Relaxed structures: amorphous Ge21Se66Te13

A learned potential made each cell by melting and quenching, and DFT then relaxed it at 0 K.

A cell of the glass, with its volume free (Ge21Se66Te13), relaxed in r2SCAN+rVV10:
100
Lattice="14.7556 0 0 0 14.7556 0 0 0 14.7556" pbc="T T T"
Te 2.602 7.565 0.007
Ge 12.692 10.522 0.09
Te 2.928 13.033 0.234
Se 0.606 14.056 0.174
Se 3.389 3.255 0.4
Ge 8.765 3.06 0.512
Se 13.148 3.348 0.627
Ge 11.687 5.233 0.573
Se 0.197 10.123 0.695
Se 8.327 8.515 1.008
Se 7.022 4.391 1.446
Se 5.965 0.565 1.583
Se 5.77 11.309 1.658
Ge 5.252 2.831 1.768
Se 11.919 11.495 2.117
Se 10.102 2.048 2.179
Se 3.921 14.298 2.202
Se 2.947 8.649 2.392
Se 10.762 6.034 2.595
Ge 6.815 9.414 2.622
Ge 14.156 3.786 2.734
Se 0.396 5.935 2.686
Ge 14.19 11.167 2.719
Se 1.121 2.147 2.894
Se 8.673 12.473 3.359
Se 0.57 13.156 3.373
Te 4.978 7.668 3.464
Ge 10.647 3.894 3.592
Se 4.759 3.312 4.053
Ge 2.429 3.398 4.415
Se 8.157 10.319 4.373
Se 7.622 5.629 4.528
Se 12.733 3.399 4.612
Se 1.487 5.582 4.728
Se 14.59 9.892 4.679
Se 12.217 13.607 4.835
Se 3.453 11.087 5.019
Ge 1.173 11.795 5.224
Te 9.643 13.744 5.287
Se 9.057 3.976 5.368
Se 3.921 14.495 5.544
Se 8.016 7.503 5.872
Se 2.164 2.855 6.712
Se 6.815 12.297 6.67
Ge 4.438 12.459 6.69
Se 4.514 5.995 6.81
Ge 13.191 13.709 7.015
Ge 4.051 1.453 7.146
Se 6.2 2.502 7.136
Te 11.099 1.965 7.158
Se 2.262 8.32 7.246
Se 0.659 12.873 7.278
Se 13.475 1.247 7.67
Ge 6.499 6.998 7.654
Te 13.755 5.773 7.825
Se 0.447 9.507 8.235
Se 6.141 9.193 8.465
Te 7.331 13.995 8.503
Te 11.119 5.452 8.726
Ge 3.798 9.45 8.702
Se 3.598 11.851 8.848
Se 3.867 5.153 8.918
Se 11.778 13.027 8.865
Ge 5.833 3.822 9.08
Se 7.584 5.457 9.138
Se 9.677 1.42 9.168
Se 3.79 0.503 9.265
Se 12.465 10.871 9.445
Se 0.373 5.967 9.928
Te 1.669 1.916 9.992
Ge 0.861 8.35 10.24
Se 8.528 12.528 10.167
Te 9.299 9.086 10.523
Te 11.198 7.136 10.925
Se 3.129 8.726 10.88
Se 5.815 2.521 11.07
Te 10.216 3.068 11.092
Se 0.843 12.74 11.059
Ge 13.745 11.316 11.44
Te 14.043 3.321 11.633
Se 7.34 8.235 11.94
Se 2.611 5.176 12.11
Se 14.322 9.105 12.084
Se 7.071 12.613 12.09
Se 2.434 1.201 12.299
Se 13.31 1.036 12.535
Se 6.462 4.3 12.475
Ge 0.583 14.546 12.623
Se 10.088 1.077 12.742
Se 12.353 12.185 13.16
Se 0.756 4.485 13.447
Ge 4.428 4.754 13.627
Se 8.586 11.757 13.62
Se 8.057 1.227 13.896
Se 9.867 4.723 13.893
Ge 7.466 9.657 13.852
Se 11.453 8.585 14.127
Se 13.066 6.851 14.284
Se 5.014 6.917 14.44
Se 5.211 10.272 14.39

A cell of the glass, with its volume free (Ge21Se66Te13), relaxed in r2SCAN+rVV10:
100
Lattice="14.7247 0 0 0 14.7247 0 0 0 14.7247" pbc="T T T"
Ge 7.891 4.58 0.471
Te 3.156 12.738 0.699
Se 0.542 1.27 0.899
Ge 13.287 14.699 0.924
Se 3.193 10.195 1.004
Se 11.483 1.551 1.057
Se 10.048 5.491 1.093
Se 3.042 3.964 1.239
Se 14.08 4.849 1.229
Se 7.169 13.811 1.215
Se 13.638 8.402 1.27
Se 8.07 2.392 1.389
Se 9.286 12.767 1.434
Se 6.242 5.935 1.516
Se 9.669 7.615 1.859
Se 12.16 11.59 2.262
Te 5.649 12.235 2.527
Se 6.05 2.035 2.598
Ge 4.994 4.176 2.594
Se 13.805 13.213 2.694
Te 2.678 7.783 3.597
Se 9.558 10.116 3.899
Se 10.729 14.722 3.88
Se 11.753 3.602 3.972
Se 1.131 5.891 4.068
Se 8.125 4.749 4.211
Se 3.747 0.422 4.343
Se 1.138 9.732 4.358
Te 9.064 7.618 4.468
Se 6.475 7.995 4.514
Se 2.928 11.234 4.524
Se 4.376 4.86 4.802
Se 5.411 13.492 4.754
Se 8.851 1.054 4.908
Ge 9.748 3.242 5.181
Se 12.366 7.062 5.512
Se 6.588 10.107 5.61
Ge 6.439 4.448 5.931
Se 12.492 11.687 5.891
Ge 12.292 4.705 6.002
Ge 11.238 13.722 5.981
Ge 10.292 10.815 6.058
Ge 4.312 10.345 6.289
Se 6.649 2.263 6.683
Se 14.426 3.816 6.656
Te 1.079 5.903 6.679
Se 9.154 12.797 6.712
Te 3.74 0.976 6.931
Te 1.311 14.201 6.885
Se 12.361 0.697 7.142
Se 10.389 4.104 7.311
Se 3.559 8.393 7.416
Se 9.823 9.107 7.614
Ge 11.905 7.953 7.687
Se 6.637 5.879 7.812
Se 4.604 11.819 8.137
Te 13.999 9.302 8.411
Se 3.118 4.022 9.066
Te 8.858 0.773 9.212
Te 7.417 3.795 9.232
Ge 4.025 9.809 9.28
Se 0.848 13.546 9.26
Se 11.224 6.395 9.351
Ge 12.318 0.197 9.481
Te 3.235 1.613 10.025
Se 14.613 5.547 9.956
Se 8.325 11.226 9.958
Se 11.654 12.696 9.957
Se 14.476 0.669 10.324
Se 10.818 1.752 10.499
Se 1.991 9.998 10.465
Ge 9.393 13.26 10.525
Se 5.685 8.894 10.74
Se 13.213 9.313 10.814
Se 3.546 5.451 10.863
Ge 12.963 6.949 10.899
Se 8.631 5.058 11.25
Se 5.43 1.761 11.352
Te 4.844 12.837 11.533
Ge 6.618 10.947 11.565
Ge 1.351 5.37 11.811
Ge 3.019 11.135 12.281
Se 1.123 3.149 12.651
Se 8.989 13.86 12.764
Se 8.029 3.597 13.015
Se 12.079 6.228 12.963
Se 1.232 7.165 13.329
Se 1.413 12.443 13.401
Se 10.92 10.235 13.589
Se 12.86 13.524 13.632
Te 4.724 1.114 13.706
Se 12.117 2.349 13.665
Se 4.068 9.45 13.661
Se 7.28 10.401 13.776
Ge 9.188 11.813 13.963
Se 4.473 3.657 14.145
Ge 14.271 3.069 14.408
Ge 13.919 6.659 14.436
Ge 12.689 11.395 14.647
Se 14.702 10.14 14.7

A cell of the glass, with its volume free (Ge21Se66Te13), relaxed in r2SCAN+rVV10:
100
Lattice="14.8265 0 0 0 14.8265 0 0 0 14.8265" pbc="T T T"
Se 9.563 5.488 0.386
Se 4.21 5.056 0.64
Se 14.373 12.262 0.563
Se 8.505 13.116 0.566
Se 6.62 5.258 0.762
Se 7.38 10.348 1.456
Se 0.935 10.599 1.562
Se 5.463 1.623 1.711
Se 9.11 2.934 2.331
Ge 6.807 3.48 2.359
Se 6.189 8.475 2.359
Se 13.307 0.813 2.508
Ge 14.615 13.656 2.463
Se 1.975 14.673 2.583
Se 1.121 3.819 2.655
Se 12.797 6.034 2.728
Se 12.08 9.767 2.722
Te 2.339 8.082 3.206
Ge 0.593 1.612 3.304
Ge 14.279 10.36 3.412
Se 4.006 11.692 3.405
Se 5.565 13.413 3.381
Te 9.004 0.847 3.854
Ge 11.852 7.785 4.002
Ge 5.319 9.805 4.139
Se 12.555 4.326 4.327
Se 5.887 4.399 4.383
Se 9.519 7.634 4.513
Se 14.099 12.484 4.455
Ge 0.065 4.116 4.807
Se 0.398 8.688 4.797
Se 4.135 2.945 4.915
Se 4.024 8.079 5.139
Se 7.266 10.163 5.414
Te 11.102 1.261 5.476
Se 0.401 1.909 5.666
Ge 5.584 14.229 5.675
Se 1.52 5.676 5.829
Se 12.645 7.871 6.254
Se 7.819 13.86 6.47
Se 4.9 1.51 6.575
Ge 10.37 8.484 6.563
Se 10.37 10.911 6.842
Ge 6.72 11.817 7.029
Se 4.482 12.59 7.024
Te 7.281 4.854 7.539
Se 9.92 2.408 7.555
Se 4.778 5.408 7.878
Se 13.386 11.37 7.977
Te 3.654 9.354 8.285
Te 1.242 5.81 8.362
Se 9.175 7.91 8.521
Se 0.578 8.183 8.726
Se 0.799 11.839 8.708
Se 11.714 3.153 8.794
Ge 9.346 10.255 8.889
Se 11.049 14.342 8.859
Se 14.781 0.801 9.348
Se 7.245 11.257 9.251
Te 4.993 7.291 9.627
Se 13.091 8.099 9.676
Ge 12.053 12.385 9.71
Se 7.442 0.363 10.259
Te 6.914 4.486 10.295
Ge 0.416 13.509 10.324
Se 3.934 1.468 10.371
Se 12.823 5.916 10.371
Te 12.436 1.17 10.463
Se 4.246 10.48 10.525
Se 10.652 10.831 10.77
Se 9.253 4.735 11.318
Se 13.35 12.915 11.626
Se 1.801 6.124 11.655
Ge 5.814 1.086 11.792
Se 2.939 3.081 11.758
Se 2.253 13.477 11.778
Se 8.979 14.295 11.829
Ge 2.468 11.095 12
Se 0.415 9.928 12.112
Ge 14.375 5.511 12.171
Se 10.701 7.98 12.45
Se 7.151 10.931 12.423
Te 14.033 2.986 12.571
Se 10.252 2.175 13.008
Se 6.45 2.95 13.118
Ge 9.07 6.364 13.085
Ge 1.265 7.955 13.112
Se 6.992 7.558 13.178
Ge 7.45 13.128 13.255
Se 5.303 14.104 13.286
Se 2.62 1.937 13.794
Te 11.63 4.079 14.082
Se 14.156 6.928 14.1
Ge 7.962 9.53 14.119
Se 3.469 10.957 14.17
Te 3.524 8.414 14.327
Te 10.837 13.159 14.308
Se 10.312 9.291 14.362
Se 11.479 0.743 14.573
Ge 4.626 2.858 14.683

A cell of the glass, with its volume free (Ge21Se66Te13), relaxed in r2SCAN+rVV10:
100
Lattice="14.739 0 0 0 14.739 0 0 0 14.739" pbc="T T T"
Se 2.247 13.964 0.121
Se 7.368 0.219 0.356
Ge 13.379 4.218 0.432
Ge 9.765 4.616 0.402
Se 2.866 6.217 0.396
Se 8.558 10.461 0.357
Se 8.09 6.318 0.494
Ge 0.61 9.35 0.484
Se 5.178 12.093 0.497
Se 13.998 11.298 0.57
Se 10.375 13.557 0.77
Se 12.478 2.099 0.91
Ge 3.661 10.705 1.641
Ge 0.839 12.767 1.611
Ge 4.689 2.184 1.873
Se 2.323 2.475 1.886
Ge 1.942 4.799 2.05
Ge 6.235 13.622 1.967
Ge 9.357 11.854 2.106
Se 14.355 4.942 2.464
Se 0.409 8.501 2.705
Se 4.546 8.788 2.737
Se 14.234 14.419 2.656
Se 5.768 4.076 2.824
Se 9.777 4.327 2.78
Se 2.302 11.825 3.222
Se 4.897 0.283 3.34
Te 7.934 2.705 3.281
Se 7.97 8.678 3.309
Se 11.108 11.053 3.46
Ge 2.516 7.967 3.646
Se 7.62 12.563 3.576
Se 2.895 5.648 4.05
Se 9.899 0.131 4.468
Se 11.382 7.328 4.53
Ge 9.989 9.227 4.474
Te 11.681 1.907 4.661
Se 14.001 13.447 4.825
Ge 7.109 8.908 5.518
Se 6.366 6.672 5.719
Se 1.973 8.847 5.818
Se 8.109 0.847 5.946
Se 13.099 4.714 6.15
Se 5.365 10.422 6.148
Te 13.744 0.855 6.158
Te 4.23 2.377 6.234
Se 14.61 6.556 6.23
Se 13.105 10.397 6.273
Ge 12.707 8.052 6.397
Se 9.037 9.709 6.613
Se 9.553 4.568 7.034
Te 1.828 12.354 7.019
Ge 3.936 8.799 7.158
Te 6.63 13.723 7.159
Se 3.187 4.072 7.707
Se 5.22 6.89 7.744
Te 1.972 0.192 7.902
Ge 11.645 5.282 7.969
Se 5.737 1.157 8.056
Se 9.709 1.045 8.217
Se 11.745 7.6 8.495
Se 10.376 12.085 8.62
Se 8.756 3.137 8.693
Te 12.845 11.235 8.682
Se 0.983 3.716 8.829
Ge 2.917 11.58 9.248
Se 2.979 9.221 9.287
Te 1.062 6.131 9.417
Se 6.551 10.582 9.471
Se 5.163 12.482 9.602
Se 0.104 0.285 9.651
Se 8.24 6.238 9.895
Se 11.937 4.159 10.017
Se 11.25 0.889 10.255
Ge 10.665 13.375 10.6
Te 5.443 3.558 10.72
Te 10.433 5.804 11.341
Se 1.672 11.855 11.26
Ge 1.516 14.232 11.384
Se 3.775 0.242 11.467
Se 2.585 6.07 11.533
Se 3.26 2.601 11.555
Se 6.764 9.978 11.715
Se 12.566 12.487 11.773
Ge 7.023 6.516 11.918
Se 5.285 8.141 11.869
Se 8.713 13.167 11.988
Se 11.468 10.671 12.783
Se 6.31 4.517 12.983
Te 11.481 1.753 13.303
Se 0.101 4.052 13.32
Se 8.667 7.552 13.325
Te 0.361 0.298 13.539
Ge 1.191 6.136 13.452
Se 14.349 7.94 13.58
Se 9.157 2.815 13.7
Ge 9.779 12.012 13.767
Se 2.714 9.887 14.364
Se 5.389 1.374 14.482
Se 11.715 5.857 14.624

A cell of the glass, with its volume free (Ge21Se66Te13), relaxed in r2SCAN+rVV10:
100
Lattice="14.6888 0 0 0 14.6888 0 0 0 14.6888" pbc="T T T"
Ge 5.456 9.253 0.101
Se 6.166 11.505 0.053
Ge 1.898 7.856 0.155
Se 2.651 5.619 0.284
Te 10.63 7.375 0.671
Se 4.458 14.543 0.767
Se 8.951 9.238 1.013
Se 12.012 10.984 1.022
Se 0.307 13.362 1.084
Se 8.047 1.5 1.174
Ge 3.308 1.905 1.251
Se 14.543 8.222 1.295
Se 3.483 9.064 1.438
Se 6.936 8.142 1.588
Se 11.546 14.375 1.714
Se 4.775 3.725 1.761
Ge 6.613 2.579 2.718
Se 11.393 3.655 2.701
Se 1.53 1.553 2.806
Se 6.964 12.342 3.034
Ge 5.148 13.916 2.962
Ge 12.934 11.284 3.173
Se 0.401 12.301 3.169
Ge 11.527 1.391 3.397
Te 1.955 6.233 3.519
Se 7.562 4.516 3.738
Se 14.368 5.121 3.698
Se 11.291 8.296 3.93
Se 11.075 12.363 4.217
Se 5.799 1.07 4.326
Se 3.37 13.148 4.335
Ge 9.68 3.674 4.392
Se 13.237 9.377 4.617
Se 13.41 0.734 4.751
Se 9.563 1.333 4.753
Se 7.975 7.549 4.833
Te 9.301 9.749 4.771
Se 2.32 2.344 4.87
Ge 0.454 3.72 5.45
Se 6.864 12.348 5.396
Te 4.565 11.258 5.65
Se 4.699 6.07 5.805
Ge 2.385 6.576 6.014
Se 10.542 4.798 6.301
Se 13.365 2.418 6.371
Ge 9.037 6.592 6.749
Se 2.126 8.851 6.676
Te 11.888 11.866 6.724
Se 5.193 2.471 7.213
Se 1.179 5 7.327
Se 10.334 13.789 7.43
Se 6.287 9.315 7.472
Se 10.394 8.293 7.75
Se 1.306 12.85 7.706
Ge 5.603 7.017 7.77
Se 2.931 14.468 7.784
Se 6.59 0.702 7.908
Se 7.445 5.624 8.261
Se 8.718 12.596 8.648
Ge 2.494 8.492 8.997
Te 14.019 13.895 9.154
Se 8.048 1.946 9.269
Se 4.347 3.174 9.3
Se 0.235 7.871 9.498
Se 4.08 6.824 9.586
Te 11.4 6.868 9.629
Se 7.02 9.795 9.633
Se 11.92 10.972 9.587
Se 3.124 10.572 9.931
Te 4.268 14.163 10.023
Ge 10.25 12.469 10.502
Se 0.732 0.734 10.618
Ge 6.311 2.865 10.64
Se 11.137 14.673 10.802
Ge 5.142 10.08 11.109
Te 13.834 11.593 11.247
Se 1.792 4.9 11.35
Te 9.467 7.847 11.38
Se 7.066 4.974 11.518
Se 2.191 13.828 11.545
Ge 0.573 6.915 11.623
Se 5.864 1.338 12.413
Te 5.4 12.336 12.366
Se 12.797 9.377 12.493
Se 5.535 8.274 12.635
Se 1.864 8.673 12.643
Se 9.528 2.675 12.671
Te 9.588 11.403 12.753
Se 13.277 6.471 12.863
Ge 10.401 0.475 13.031
Se 9.541 6.272 13.349
Ge 1.309 4.239 13.583
Se 13.653 4.22 13.742
Se 2.154 2.037 13.831
Ge 7.434 2.521 13.805
Se 6.348 4.64 13.759
Se 8.775 13.612 13.793
Te 1.129 11.603 14.116
Se 12.355 0.673 14.43
Ge 13.804 9.964 14.54

A cell of the glass, with its volume free (Ge21Se66Te13), relaxed in r2SCAN+rVV10:
100
Lattice="14.8289 0 0 0 14.8289 0 0 0 14.8289" pbc="T T T"
Se 4.075 10.036 0.511
Te 10.543 5.419 0.561
Se 13.777 2.32 0.692
Se 7.941 10.508 0.786
Se 13.023 6.248 0.945
Te 1.04 7.54 0.894
Se 6.49 0.723 1.131
Se 13.396 9.853 1.3
Te 12.268 13.359 1.316
Se 7.126 4.407 1.401
Se 8.769 0.917 1.839
Se 2.785 3.343 1.829
Se 14.153 11.867 2.208
Se 1.13 0.053 2.324
Ge 0.648 2.389 2.308
Se 4.325 6.603 2.313
Ge 4.859 8.933 2.438
Ge 7.28 9.28 2.696
Se 10.421 12.285 2.67
Ge 8.544 3.104 2.854
Se 10.636 4.261 2.863
Se 8.269 7.139 2.852
Se 11.531 1.017 3.502
Se 3.644 2.537 3.869
Se 11.441 8.679 3.854
Ge 2.609 0.364 4.14
Se 14.566 3.523 4.196
Se 3.645 9.909 4.209
Se 4.285 13.564 4.4
Se 0.918 7.654 4.525
Se 7.929 10.651 4.526
Ge 10.857 13.767 4.471
Se 4.799 6.229 4.572
Ge 9.556 7.628 4.797
Se 7.388 2.868 4.912
Ge 3.168 7.823 5.239
Se 8.739 14.002 5.523
Se 11.201 2.157 5.585
Se 12.706 13.257 5.817
Se 10.07 5.617 5.914
Se 1.188 0.42 6.043
Te 12.742 9.171 6.001
Ge 8.967 1.46 6.055
Ge 0.958 2.757 6.086
Se 0.015 6.331 6.24
Se 8.181 8.984 6.212
Se 1.684 11.634 6.357
Ge 3.699 12.881 6.64
Se 2.893 3.941 6.833
Te 11.49 11.356 7.016
Se 5.454 11.486 7.438
Se 3.336 7.983 7.572
Se 14.41 3.081 8.011
Te 8.759 6.193 8.029
Ge 1.059 7.507 8.031
Se 8.375 1.662 8.339
Se 3.6 14.459 8.344
Ge 1.4 11.142 8.647
Ge 1.6 4.068 8.827
Se 14.637 9.371 8.802
Se 8.677 12.293 8.84
Te 6.013 13.428 9.031
Se 11.721 0.049 9.071
Ge 9.396 14.491 9.294
Se 11.154 9.205 9.572
Se 0.181 12.948 9.605
Se 5.182 2.525 9.668
Te 10.822 6.717 9.731
Se 0.978 6.103 9.91
Se 3.381 10.752 9.905
Se 6.538 7.7 10.356
Te 2.834 2.635 10.66
Se 4.685 6.26 10.783
Te 9.204 10.147 11.04
Se 13.443 3.226 11.149
Ge 5.78 4.196 11.311
Ge 12.058 0.075 11.421
Se 8.758 14.573 11.606
Ge 1.069 12.597 11.76
Se 14.134 1.117 11.926
Se 8.063 4.671 11.92
Se 2.131 10.472 11.931
Se 12.102 12.616 12.132
Se 6.077 10.847 12.213
Se 2.579 14.375 12.327
Ge 7.652 7.039 12.372
Se 10.291 1.335 12.45
Se 9.527 8.317 12.91
Se 11.937 4.008 12.954
Se 0.748 4.805 12.954
Se 4.791 3.261 13.346
Se 14.087 12.765 13.365
Te 6.008 13.085 13.459
Te 14.762 9.438 13.984
Se 6.106 7.241 14.149
Se 3.624 13.408 14.203
Se 2.373 5.926 14.298
Ge 6.161 9.64 14.276
Te 7.068 2.631 14.353
Ge 13.744 4.429 14.429
